Relaxed structures from a DFT study of cyclo[CH2CHCHCHCHCH] adsorbed on Mo(321)

They can include metastable forms and reference structures, such as a clean host or a free molecule. Learned potentials proposed many of the starting structures, and made any amorphous part.

A slab (C6H7Mo66), relaxed in rev-vdW-DF2 with the first 30 atoms held:
79
Lattice="9.9571 0 0 -1.9914 11.1768 0 0 0 25" pbc="T T F"
Mo 0 0 6
Mo 7.966 1.863 6
Mo 5.974 3.726 6
Mo 3.983 5.588 6
Mo 1.991 7.451 6
Mo 0 9.314 6
Mo 2.987 0.532 6.841
Mo 0.996 2.395 6.841
Mo 8.961 4.258 6.841
Mo 6.97 6.121 6.841
Mo 4.978 7.983 6.841
Mo 2.987 9.846 6.841
Mo 5.974 1.065 7.683
Mo 3.983 2.927 7.683
Mo 1.991 4.79 7.683
Mo 0 6.653 7.683
Mo 7.966 8.516 7.683
Mo 5.974 10.379 7.683
Mo 8.961 1.597 8.525
Mo 6.97 3.46 8.525
Mo 4.978 5.322 8.525
Mo 2.987 7.185 8.525
Mo 0.996 9.048 8.525
Mo -0.996 10.911 8.525
Mo 3.983 0.266 9.366
Mo 1.991 2.129 9.366
Mo 0 3.992 9.366
Mo 7.966 5.854 9.366
Mo 5.974 7.717 9.366
Mo 3.983 9.58 9.366
Mo 6.987 0.795 10.248
Mo 5.008 2.651 10.229
Mo 3.021 4.517 10.214
Mo 1.018 6.381 10.199
Mo -0.982 8.246 10.207
Mo 6.978 10.115 10.225
Mo 7.991 3.159 11.041
Mo 0.036 1.31 11.074
Mo 6.02 5.015 11.086
Mo 4.031 6.887 11.066
Mo 2.026 8.753 11.059
Mo 0.028 10.626 11.063
Mo 3.025 1.851 11.899
Mo 1.048 3.714 11.892
Mo -0.958 5.567 11.899
Mo 7.006 7.424 11.901
Mo 5.007 9.283 11.912
Mo 3 11.152 11.878
Mo 0.028 7.963 12.748
Mo 8.023 0.485 12.833
Mo 4.009 4.244 12.78
Mo 2.016 6.114 12.755
Mo 8.008 9.797 12.759
Mo 6.019 2.374 12.867
Mo 0.971 1.045 13.515
Mo 8.988 2.952 13.494
Mo 6.962 4.857 13.52
Mo 4.967 6.655 13.507
Mo 2.97 8.509 13.492
Mo 0.954 10.395 13.475
Mo 3.862 1.574 14.239
Mo 1.997 3.487 14.22
Mo 0.014 5.347 14.22
Mo 7.94 7.181 14.242
Mo 3.898 10.802 14.206
Mo 5.989 9.001 14.25
C 8.869 1.252 15.091
C 7.058 2.962 15.077
C 7.837 0.134 15.29
C 6.006 1.881 15.281
H -0.097 0.954 15.527
C 8.43 2.603 15.508
H 6.723 3.944 15.518
H 5.159 2.339 15.865
H 6.351 10.474 15.861
C 6.648 0.72 16.093
H 8.905 3.121 16.347
H 3.892 11.102 16.358
H 6.984 1.086 17.082

A slab (C6H7Mo66), relaxed in rev-vdW-DF2 with the first 30 atoms held:
79
Lattice="9.9571 0 0 -1.9914 11.1768 0 0 0 25" pbc="T T F"
Mo 0 0 6
Mo 7.966 1.863 6
Mo 5.974 3.726 6
Mo 3.983 5.588 6
Mo 1.991 7.451 6
Mo 0 9.314 6
Mo 2.987 0.532 6.841
Mo 0.996 2.395 6.841
Mo 8.961 4.258 6.841
Mo 6.97 6.121 6.841
Mo 4.978 7.983 6.841
Mo 2.987 9.846 6.841
Mo 5.974 1.065 7.683
Mo 3.983 2.927 7.683
Mo 1.991 4.79 7.683
Mo 0 6.653 7.683
Mo 7.966 8.516 7.683
Mo 5.974 10.379 7.683
Mo 8.961 1.597 8.525
Mo 6.97 3.46 8.525
Mo 4.978 5.322 8.525
Mo 2.987 7.185 8.525
Mo 0.996 9.048 8.525
Mo -0.996 10.911 8.525
Mo 3.983 0.266 9.366
Mo 1.991 2.129 9.366
Mo 0 3.992 9.366
Mo 7.966 5.854 9.366
Mo 5.974 7.717 9.366
Mo 3.983 9.58 9.366
Mo 6.99 0.806 10.212
Mo 5.004 2.66 10.222
Mo 3.012 4.522 10.217
Mo 1.014 6.38 10.221
Mo -0.981 8.239 10.223
Mo 6.993 10.11 10.217
Mo 0.037 1.302 11.064
Mo 8.008 3.182 11.069
Mo 6.015 5.026 11.059
Mo 4.023 6.895 11.072
Mo 2.024 8.751 11.068
Mo 0.034 10.618 11.07
Mo 3.024 1.844 11.899
Mo 1.041 3.704 11.897
Mo -0.98 5.598 11.932
Mo 6.983 7.452 11.887
Mo 4.99 9.329 11.857
Mo 3.024 11.158 11.9
Mo 7.985 0.514 12.77
Mo 6.003 2.39 12.776
Mo 4.007 4.247 12.775
Mo 2.022 6.094 12.771
Mo 0.027 7.964 12.784
Mo 7.976 9.797 12.776
Mo 4.982 6.697 13.438
Mo 0.964 1.077 13.482
Mo 8.958 2.941 13.471
Mo 6.973 4.825 13.516
Mo 2.966 8.556 13.466
Mo 0.96 10.398 13.475
Mo 3.957 1.567 14.214
Mo 1.987 3.407 14.234
Mo 0.024 5.247 14.236
Mo 5.937 9.05 14.24
Mo 3.968 10.881 14.23
Mo 7.939 7.178 14.452
H 6.901 4.535 15.846
C 7.173 5.612 15.939
C 8.579 5.873 16.202
H -0.664 5.013 16.311
H 5.166 6.366 16.273
C 6.67 7.939 16.267
C 8.061 8.239 16.538
H 5.966 8.778 16.497
C 6.19 6.537 16.647
C -0.954 7.192 16.576
H -1.564 9.273 16.641
H 0.101 7.395 16.767
H 6.178 6.379 17.746

A slab (C6H7Mo66), relaxed in rev-vdW-DF2 with the first 30 atoms held:
79
Lattice="9.9571 0 0 -1.9914 11.1768 0 0 0 25" pbc="T T F"
Mo 0 0 6
Mo 7.966 1.863 6
Mo 5.974 3.726 6
Mo 3.983 5.588 6
Mo 1.991 7.451 6
Mo 0 9.314 6
Mo 2.987 0.532 6.841
Mo 0.996 2.395 6.841
Mo 8.961 4.258 6.841
Mo 6.97 6.121 6.841
Mo 4.978 7.983 6.841
Mo 2.987 9.846 6.841
Mo 5.974 1.065 7.683
Mo 3.983 2.927 7.683
Mo 1.991 4.79 7.683
Mo 0 6.653 7.683
Mo 7.966 8.516 7.683
Mo 5.974 10.379 7.683
Mo 8.961 1.597 8.525
Mo 6.97 3.46 8.525
Mo 4.978 5.322 8.525
Mo 2.987 7.185 8.525
Mo 0.996 9.048 8.525
Mo -0.996 10.911 8.525
Mo 3.983 0.266 9.366
Mo 1.991 2.129 9.366
Mo 0 3.992 9.366
Mo 7.966 5.854 9.366
Mo 5.974 7.717 9.366
Mo 3.983 9.58 9.366
Mo 6.992 0.797 10.217
Mo 5.005 2.66 10.228
Mo 3.002 4.517 10.221
Mo 1.02 6.382 10.205
Mo -0.98 8.243 10.212
Mo 6.993 10.111 10.217
Mo 6.004 5.032 11.043
Mo 0.034 1.318 11.074
Mo 8.009 3.175 11.079
Mo 4.029 6.891 11.07
Mo 2.03 8.752 11.069
Mo 0.039 10.625 11.059
Mo 3.027 1.847 11.908
Mo 1.027 3.721 11.923
Mo -0.98 5.581 11.871
Mo 6.988 7.441 11.881
Mo 5.023 9.3 11.897
Mo 3.024 11.147 11.9
Mo 5.99 2.376 12.745
Mo 7.986 0.538 12.777
Mo 4.026 4.24 12.784
Mo 2.036 6.101 12.782
Mo 0.014 7.97 12.751
Mo 7.991 9.816 12.77
Mo 0.994 1.064 13.459
Mo 7.05 4.822 13.547
Mo 4.982 6.696 13.466
Mo 2.951 8.54 13.489
Mo 0.965 10.386 13.48
Mo 8.931 2.932 13.574
Mo 3.965 1.556 14.215
Mo 5.96 9.018 14.225
Mo 3.951 10.867 14.217
Mo 1.984 3.406 14.259
Mo 0.115 5.394 14.26
Mo 7.927 7.162 14.29
H 9 2.072 15.521
C 7.604 3.811 15.562
H 6.683 3.268 15.803
C 7.511 5.261 15.877
C 8.834 3.06 16.076
C 0.145 3.902 16.062
C 8.736 5.974 16.263
H 6.584 5.584 16.36
H 1.04 3.373 16.463
C 0.012 5.275 16.48
H 8.635 6.951 16.762
H 0.856 5.805 16.929
H 8.623 2.664 17.092

A slab (C6H7Mo66), relaxed in rev-vdW-DF2 with the first 30 atoms held:
79
Lattice="9.9571 0 0 -1.9914 11.1768 0 0 0 25" pbc="T T F"
Mo 0 0 6
Mo 7.966 1.863 6
Mo 5.974 3.726 6
Mo 3.983 5.588 6
Mo 1.991 7.451 6
Mo 0 9.314 6
Mo 2.987 0.532 6.841
Mo 0.996 2.395 6.841
Mo 8.961 4.258 6.841
Mo 6.97 6.121 6.841
Mo 4.978 7.983 6.841
Mo 2.987 9.846 6.841
Mo 5.974 1.065 7.683
Mo 3.983 2.927 7.683
Mo 1.991 4.79 7.683
Mo 0 6.653 7.683
Mo 7.966 8.516 7.683
Mo 5.974 10.379 7.683
Mo 8.961 1.597 8.525
Mo 6.97 3.46 8.525
Mo 4.978 5.322 8.525
Mo 2.987 7.185 8.525
Mo 0.996 9.048 8.525
Mo -0.996 10.911 8.525
Mo 3.983 0.266 9.366
Mo 1.991 2.129 9.366
Mo 0 3.992 9.366
Mo 7.966 5.854 9.366
Mo 5.974 7.717 9.366
Mo 3.983 9.58 9.366
Mo 6.985 0.792 10.221
Mo 5.003 2.657 10.205
Mo 3.003 4.518 10.212
Mo 1.019 6.386 10.217
Mo -0.973 8.248 10.217
Mo 6.996 10.111 10.228
Mo 0.03 1.307 11.043
Mo 8.012 3.166 11.07
Mo 6.013 5.026 11.069
Mo 4.022 6.899 11.059
Mo 2.025 8.769 11.074
Mo 0.043 10.627 11.079
Mo 3.003 1.855 11.871
Mo 1.014 3.715 11.881
Mo -0.951 5.574 11.897
Mo 7.007 7.421 11.9
Mo 5.018 9.299 11.908
Mo 3.019 11.172 11.924
Mo 7.982 9.827 12.745
Mo 8.009 0.515 12.784
Mo 6.019 2.376 12.782
Mo 3.997 4.245 12.751
Mo 2.017 6.091 12.77
Mo 0.02 7.99 12.777
Mo 1.076 1.096 13.547
Mo 8.965 2.97 13.466
Mo 6.934 4.814 13.489
Mo 4.948 6.66 13.48
Mo 2.986 8.515 13.459
Mo 0.965 10.383 13.574
Mo -0.016 5.293 14.224
Mo 7.933 7.142 14.217
Mo 5.957 9.008 14.215
Mo 4.098 1.669 14.261
Mo 1.952 3.437 14.289
Mo 3.976 10.858 14.258
H 1.046 9.526 15.522
C 1.634 0.084 15.563
H -1.277 10.713 15.803
C 1.535 1.533 15.877
C 4.131 0.183 16.066
C 0.874 10.513 16.077
C 2.757 2.25 16.265
H 0.607 1.852 16.36
C 3.992 1.555 16.482
H 3.036 10.833 16.467
H 2.652 3.226 16.766
H 4.835 2.088 16.931
H 0.663 10.116 17.092

A slab (C6H7Mo66), relaxed in rev-vdW-DF2 with the first 30 atoms held:
79
Lattice="9.9571 0 0 -1.9914 11.1768 0 0 0 25" pbc="T T F"
Mo 0 0 6
Mo 7.966 1.863 6
Mo 5.974 3.726 6
Mo 3.983 5.588 6
Mo 1.991 7.451 6
Mo 0 9.314 6
Mo 2.987 0.532 6.841
Mo 0.996 2.395 6.841
Mo 8.961 4.258 6.841
Mo 6.97 6.121 6.841
Mo 4.978 7.983 6.841
Mo 2.987 9.846 6.841
Mo 5.974 1.065 7.683
Mo 3.983 2.927 7.683
Mo 1.991 4.79 7.683
Mo 0 6.653 7.683
Mo 7.966 8.516 7.683
Mo 5.974 10.379 7.683
Mo 8.961 1.597 8.525
Mo 6.97 3.46 8.525
Mo 4.978 5.322 8.525
Mo 2.987 7.185 8.525
Mo 0.996 9.048 8.525
Mo -0.996 10.911 8.525
Mo 3.983 0.266 9.366
Mo 1.991 2.129 9.366
Mo 0 3.992 9.366
Mo 7.966 5.854 9.366
Mo 5.974 7.717 9.366
Mo 3.983 9.58 9.366
Mo 6.995 0.8 10.216
Mo 5.003 2.66 10.22
Mo 3.009 4.521 10.223
Mo 1.016 6.377 10.214
Mo -0.981 8.239 10.217
Mo 6.994 10.108 10.215
Mo 0.039 1.308 11.067
Mo 8.001 3.192 11.092
Mo 6.012 5.032 11.058
Mo 4.021 6.895 11.071
Mo 2.033 8.754 11.067
Mo 0.031 10.62 11.067
Mo 3.017 1.835 11.896
Mo 1.034 3.716 11.912
Mo -0.957 5.593 11.905
Mo 6.982 7.424 11.871
Mo 5.017 9.305 11.898
Mo 3.023 11.153 11.892
Mo 5.98 2.376 12.747
Mo 7.99 0.536 12.77
Mo 4.015 4.25 12.758
Mo 2.018 6.114 12.795
Mo 0.055 7.971 12.761
Mo 7.994 9.787 12.781
Mo 0.962 1.087 13.485
Mo 8.94 2.928 13.497
Mo 4.971 6.707 13.456
Mo 2.956 8.557 13.486
Mo 0.963 10.388 13.486
Mo 6.979 4.809 13.63
Mo 3.962 1.549 14.208
Mo 2.013 3.427 14.2
Mo 5.941 9.074 14.227
Mo 3.946 10.895 14.221
Mo 0.009 5.389 14.288
Mo 7.907 7.187 14.343
C 8.012 3.849 15.632
H 8.102 2.749 15.752
C 6.65 4.34 15.781
H 5.81 3.648 15.862
H 0.166 4.295 16.032
C 6.444 5.727 16.054
H 5.415 6.06 16.238
C -1.057 6.138 16.273
C 9.075 4.631 16.392
C 7.511 6.622 16.41
H -0.326 6.722 16.845
H 7.293 7.48 17.052
H 9.15 4.309 17.45
